Relaxed structures: P-4m2 CdZnTe2(112) [zincblende (110)] on P42/mnm CoF2(100)

1 cell of CdZnTe2(112) on 4 of CoF2(100), with [1-10] along [001]; the film is strained by +3.6% and +1.5% in the plane and −1.7% along its normal. The learned potential PET-MAD placed the film on the substrate, for up to three pairs of terminations. DFT then relaxed up to 6 Å on each side of the interface, with the rest of the substrate held and the rest of the film rigid, and the same atoms of each slab alone.

The interface (10 Cd, 32 Co, 64 F, 20 Te and 10 Zn atoms), relaxed in r2SCAN+rVV10:
136
Lattice="6.3578 0 0 0 9.2633 0 0 0 53.76" pbc="T T F"
F 3.176 1.695 6.935
F 6.355 1.695 6.935
F 3.176 6.327 6.935
F 6.355 6.327 6.935
Co 1.587 2.273 7.89
Co 4.766 2.273 7.89
Co 1.587 6.904 7.89
Co 4.766 6.904 7.89
F 0 3.332 8.767
F 3.179 3.332 8.767
F 0 7.963 8.767
F 3.179 7.963 8.767
F 1.589 0.962 9.387
F 4.768 0.962 9.387
F 1.589 5.594 9.387
F 4.768 5.594 9.387
Co -0.001 0.003 10.267
Co 3.178 0.003 10.267
Co -0.001 4.634 10.267
Co 3.178 4.634 10.267
F 1.588 3.704 11.166
F 4.767 3.704 11.166
F 1.588 8.336 11.166
F 4.767 8.336 11.166
F 0 1.393 11.703
F 3.179 1.393 11.703
F 0 6.025 11.703
F 3.179 6.025 11.703
Co 1.589 2.316 12.608
Co 4.768 2.316 12.608
Co 1.589 6.947 12.608
Co 4.768 6.947 12.608
F 0 3.226 13.519
F 3.179 3.226 13.519
F 0 7.858 13.519
F 3.179 7.858 13.519
F 1.589 0.91 14.014
F 4.768 0.91 14.014
F 1.589 5.542 14.014
F 4.768 5.542 14.014
Co 0 0 14.924
Co 3.179 0 14.924
Co 0 4.632 14.924
Co 3.179 4.632 14.924
F 1.589 3.721 15.834
F 4.768 3.721 15.834
F 1.589 8.353 15.834
F 4.768 8.353 15.834
F 0 1.405 16.33
F 3.179 1.405 16.33
F 0 6.037 16.33
F 3.179 6.037 16.33
Co 1.589 2.316 17.24
Co 4.768 2.316 17.24
Co 1.589 6.947 17.24
Co 4.768 6.947 17.24
F 0 3.226 18.15
F 3.179 3.226 18.15
F 0 7.858 18.15
F 3.179 7.858 18.15
F 1.589 0.91 18.645
F 4.768 0.91 18.645
F 1.589 5.542 18.645
F 4.768 5.542 18.645
Co 0 0 19.556
Co 3.179 0 19.556
Co 0 4.632 19.556
Co 3.179 4.632 19.556
F 1.596 3.705 20.443
F 4.762 3.689 20.434
F 1.593 8.329 20.43
F 4.764 8.324 20.447
F 0.008 1.369 21.011
F 3.18 1.383 21.013
F 3.177 6.002 21.022
F 6.349 5.984 21.03
Co 1.606 2.345 21.897
Co 4.761 2.317 21.893
Co 4.75 6.948 21.912
Co 1.6 6.969 21.884
F 6.344 3.31 22.67
F 6.352 7.934 22.66
F 3.204 3.305 22.795
F 3.176 7.946 22.778
F 1.584 1.024 23.379
F 4.79 1.014 23.428
F 1.588 5.67 23.392
F 4.764 5.628 23.451
Co 0.038 4.606 24.162
Co 0.036 9.222 24.16
Co 3.169 0.03 24.318
Co 3.149 4.647 24.339
F 1.518 3.723 25.017
F 4.874 8.308 25.025
F 1.534 8.42 25.074
F 4.91 3.761 25.155
Te 3.23 1.363 26.764
Te 3.061 5.8 26.878
Zn 4.501 3.622 27.192
Cd 4.451 8.171 27.296
Cd 1.544 1.164 28.989
Te 0.058 3.588 28.968
Zn 1.568 5.78 29.046
Te 0.086 8.01 29.187
Te 3.232 5.874 31.149
Cd 4.734 3.451 31.246
Te 3.21 1.045 31.299
Zn 4.765 8.102 31.263
Te 0.051 8.166 33.349
Zn 1.604 1.115 33.433
Cd 1.565 5.744 33.43
Te 0.049 3.326 33.514
Te 3.23 1.177 35.547
Zn 4.782 3.389 35.631
Cd 4.744 8.018 35.628
Te 3.227 5.6 35.712
Te 0.051 3.45 37.745
Cd 1.565 1.028 37.826
Zn 1.604 5.663 37.828
Te 0.049 7.874 37.909
Te 3.23 5.724 39.942
Cd 4.744 3.302 40.023
Zn 4.782 7.937 40.026
Te 3.227 0.884 40.107
Te 0.051 7.998 42.14
Zn 1.604 0.947 42.224
Cd 1.565 5.576 42.221
Te 0.047 3.156 42.311
Te 3.261 0.997 44.323
Zn 4.794 3.21 44.46
Te 3.257 5.433 44.48
Cd 4.797 7.849 44.496
Zn 1.15 5.468 46.019
Cd 1.098 0.89 46.08
Te 6.182 3.311 46.692
Te 0.013 7.684 46.82

The strained slab of P-4m2 CdZnTe2(112) [zincblende (110)] alone (10 Cd, 20 Te and 10 Zn atoms), relaxed in r2SCAN+rVV10:
40
Lattice="6.3578 0 0 0 9.2633 0 0 0 33.6" pbc="T T F"
Te 3.19 1.354 6.707
Te 2.985 5.72 6.845
Zn 4.314 3.57 7.524
Cd 4.257 8.142 7.462
Cd 1.58 1.192 9.007
Te 0.05 3.607 9.076
Zn 1.598 5.824 9.079
Te 0.062 8.038 9.217
Te 3.225 5.883 11.221
Cd 4.713 3.446 11.35
Zn 4.778 8.101 11.334
Te 3.199 1.032 11.364
Te 0.057 8.15 13.422
Zn 1.61 1.099 13.506
Cd 1.571 5.728 13.503
Te 0.055 3.31 13.586
Te 3.236 1.16 15.619
Zn 4.788 3.373 15.703
Cd 4.75 8.002 15.7
Te 3.233 5.583 15.784
Te 0.057 3.434 17.817
Cd 1.571 1.012 17.898
Zn 1.61 5.646 17.901
Te 0.055 7.857 17.982
Te 3.236 5.707 20.015
Cd 4.75 3.286 20.096
Zn 4.788 7.92 20.099
Te 3.233 0.868 20.179
Te 0.057 7.981 22.212
Zn 1.61 0.931 22.296
Cd 1.571 5.559 22.293
Te 0.053 3.139 22.384
Te 3.267 0.981 24.395
Zn 4.8 3.194 24.532
Te 3.263 5.417 24.553
Cd 4.803 7.832 24.569
Zn 1.156 5.452 26.091
Cd 1.104 0.874 26.152
Te 6.188 3.295 26.765
Te 0.019 7.667 26.893
